Relaxed surfaces of Sc4SbC2HF (P63mc)

Miller indices refer to the conventional cell with roughly a = 3.4 Å, c = 26.1 Å. A slab's termination, or an adsorbate's site, needn't be the most stable one. Unless it was free, the lattice is the bulk crystal's, which may come from another functional.

A (0001) slab (4 C, 2 F, 2 H, 2 Sb and 8 Sc atoms), relaxed in r2SCAN with the first 10 atoms held:
18
Lattice="3.3854 0 0 -1.6927 2.9319 0 0 0 39.4523" pbc="T T F"
Sb 1.693 0.977 13.09
Sc 0 1.955 15.443
C 0 0 16.647
Sc 1.693 0.977 17.878
F 0 1.955 18.994
H 1.693 0.977 20.459
Sc 0 1.955 21.26
C 0 0 22.549
Sc 1.693 0.977 23.708
Sb 0 1.955 26.099
H 0 1.955 7.293
Sc 1.693 0.977 8.279
C 0 0 9.538
Sc 0 1.955 10.715
Sc 1.693 0.977 28.463
C 0 0 29.648
Sc 0 1.955 30.912
F 1.693 0.977 31.997

A (10-10) slab (16 C, 8 F, 8 H, 8 Sb and 32 Sc atoms), relaxed in r2SCAN with the first 40 atoms held:
72
Lattice="3.3854 0 0 0 26.0176 0 0 0 30.5366" pbc="T T F"
C 0 2.96 12.336
C 0 10.067 12.336
C 0 15.969 12.336
C 0 23.076 12.336
Sc 1.693 1.671 13.314
Sb 1.693 6.509 13.314
Sc 1.693 11.297 13.314
H 1.693 13.878 13.314
Sc 1.693 17.128 13.314
Sc 1.693 21.872 13.314
F 1.693 25.422 13.314
H 0 0.869 14.291
Sc 0 4.119 14.291
Sc 0 8.863 14.291
F 0 12.413 14.291
Sc 0 14.68 14.291
Sb 0 19.518 14.291
Sc 0 24.306 14.291
C 1.693 2.96 15.268
C 1.693 10.067 15.268
C 1.693 15.969 15.268
C 1.693 23.076 15.268
Sc 0 1.671 16.246
Sb 0 6.509 16.246
Sc 0 11.297 16.246
H 0 13.878 16.246
Sc 0 17.128 16.246
Sc 0 21.872 16.246
F 0 25.422 16.246
H 1.693 0.869 17.223
Sc 1.693 4.119 17.223
Sc 1.693 8.863 17.223
F 1.693 12.413 17.223
Sc 1.693 14.68 17.223
Sb 1.693 19.518 17.223
Sc 1.693 24.306 17.223
C 0 2.96 18.2
C 0 10.067 18.2
C 0 15.969 18.2
C 0 23.076 18.2
Sb 1.693 6.51 7.37
Sc 0 4.122 8.529
Sc 0 8.861 8.526
C 1.693 3.012 9.457
C 1.693 9.987 9.473
Sb 0 6.5 10.346
H 0 13.944 10.259
F 0 25.34 10.344
Sc 0 1.676 10.42
Sc 0 11.289 10.409
H 1.693 0.85 11.37
Sc 1.693 4.133 11.383
Sc 1.693 8.844 11.382
F 1.693 12.399 11.38
Sc 1.693 14.726 11.44
Sc 1.693 24.327 11.476
Sc 1.693 1.717 19.097
Sc 1.693 11.319 19.061
H 1.693 13.859 19.167
Sc 1.693 17.141 19.154
Sc 1.693 21.853 19.154
F 1.693 25.408 19.157
Sc 0 14.685 20.117
Sc 0 24.298 20.127
F 0 12.331 20.192
Sb 0 19.509 20.191
H 0 0.935 20.278
C 1.693 16.02 21.08
C 1.693 22.996 21.064
Sc 0 17.131 22.008
Sc 0 21.87 22.01
Sb 1.693 19.518 23.166

A (10-12) slab (16 C, 8 F, 8 H, 8 Sb and 32 Sc atoms), relaxed in r2SCAN with the first 40 atoms held:
72
Lattice="3.3854 0 0 0 26.6702 0 0 0 30.0644" pbc="T T F"
Sb 1.693 4.846 11.699
Sc 0 2.299 12.127
Sc 0 20.477 12.217
Sb 1.693 17.966 12.653
C 1.693 0.954 12.826
Sc 1.693 9.517 12.752
C 0 14.289 12.826
F 0 23.94 12.997
Sc 0 6.927 13.17
H 1.693 12.035 13.32
Sc 0 26.152 13.496
Sc 1.693 22.637 13.706
F 0 10.39 13.951
Sc 1.693 15.205 14.034
H 1.693 25.155 14.273
C 1.693 7.887 14.388
Sc 0 12.602 14.449
C 0 21.222 14.388
Sb 0 4.201 14.56
Sc 1.693 1.655 14.987
Sc 1.693 19.832 15.077
Sb 0 17.322 15.513
Sc 0 8.872 15.612
C 0 0.309 15.686
C 1.693 13.644 15.686
F 1.693 23.296 15.858
Sc 1.693 6.282 16.03
H 0 11.39 16.18
Sc 1.693 25.507 16.356
Sc 0 21.993 16.566
F 1.693 9.746 16.811
Sc 0 14.56 16.894
H 0 24.51 17.133
C 0 7.242 17.248
C 1.693 20.577 17.248
Sc 1.693 11.957 17.309
Sb 1.693 3.557 17.42
Sc 0 1.01 17.848
Sc 0 19.188 17.937
Sb 1.693 16.677 18.373
Sc 0 8.305 7.668
Sb 0 5.53 8.239
C 1.693 9.141 8.729
Sc 1.693 3.011 9.356
C 0 1.693 9.999
Sc 0 10.171 9.994
F 1.693 24.556 10.063
Sc 1.693 7.477 10.302
H 0 12.718 10.356
Sc 1.693 0.155 10.642
Sc 0 23.331 10.988
F 1.693 11.007 11.136
H 0 25.797 11.398
C 0 8.519 11.528
C 1.693 21.967 11.603
Sc 1.693 13.3 11.686
Sc 1.693 8.24 18.354
C 1.693 26.232 18.447
C 0 12.994 18.561
F 0 22.606 18.703
H 1.693 10.735 19.009
Sc 0 24.872 19.105
Sc 1.693 21.319 19.435
F 0 9.035 19.668
Sc 1.693 13.998 19.761
Sc 0 11.303 20.066
C 0 19.821 20.054
H 1.693 23.843 20.126
Sc 1.693 18.481 20.713
C 1.693 12.365 21.361
Sb 0 15.99 21.825
Sc 0 13.198 22.404

A (10-11) slab (16 C, 8 F, 8 H, 8 Sb and 32 Sc atoms), relaxed in r2SCAN with the first 44 atoms held:
72
Lattice="3.3854 0 0 1.6927 26.1823 0 0 0 30.6562" pbc="T T F"
C 3.385 2.285 11.908
F 1.693 11.788 11.996
Sc 3.385 21.296 12.084
Sc 1.693 14.04 12.249
F 3.385 24.824 12.481
Sc 1.693 0.894 12.735
C 3.385 9.347 12.704
Sb 1.693 18.848 12.791
Sb 1.693 5.702 13.277
Sc 1.693 23.606 13.327
C 3.385 15.212 13.365
H 1.693 26.171 13.616
Sc 1.693 10.46 13.813
Sc 3.385 3.218 13.98
H 1.693 13.025 14.102
C 3.385 22.274 14.161
Sc 3.385 7.932 14.512
Sc 1.693 16.254 14.466
C 1.693 1.956 14.822
F 3.385 11.459 14.909
Sc 1.693 20.968 14.997
Sc 3.385 13.712 15.163
F 1.693 24.496 15.395
Sc 3.385 0.566 15.648
C 1.693 9.019 15.618
Sb 3.385 18.52 15.705
Sb 3.385 5.374 16.19
Sc 3.385 23.278 16.241
C 1.693 14.883 16.278
H 3.385 25.842 16.53
Sc 3.385 10.132 16.726
Sc 1.693 2.889 16.894
H 3.385 12.697 17.015
C 1.693 21.946 17.074
Sc 1.693 7.603 17.425
Sc 3.385 15.926 17.379
C 3.385 1.628 17.735
F 1.693 11.131 17.823
Sc 3.385 20.64 17.911
Sc 1.693 13.384 18.076
F 3.385 24.168 18.308
C 3.385 8.69 18.531
Sc 1.693 0.238 18.562
Sb 1.693 18.192 18.618
Sb 1.693 6.363 7.37
Sc 3.385 3.865 8.255
Sc 3.385 8.569 8.78
C 1.693 2.657 9.052
F 1.693 25.12 9.498
C 1.693 9.585 9.847
Sc 3.385 1.22 9.855
Sb 3.385 6.025 10.329
Sc 3.385 23.994 10.552
H 1.693 0.293 10.716
Sc 3.385 10.775 10.915
H 3.385 13.399 11.011
Sc 1.693 3.554 11.092
C 1.693 22.713 11.31
Sc 1.693 8.239 11.619
C 3.385 14.547 19.211
Sc 1.693 22.901 19.165
Sc 1.693 9.836 19.522
H 1.693 25.572 19.638
H 1.693 12.326 19.9
C 3.385 21.502 19.943
Sc 1.693 15.683 20.291
Sc 1.693 20.23 20.748
F 3.385 10.712 20.757
Sc 3.385 13.044 20.892
C 1.693 14.231 22.06
Sb 3.385 17.888 22.122
Sc 3.385 15.179 23.005
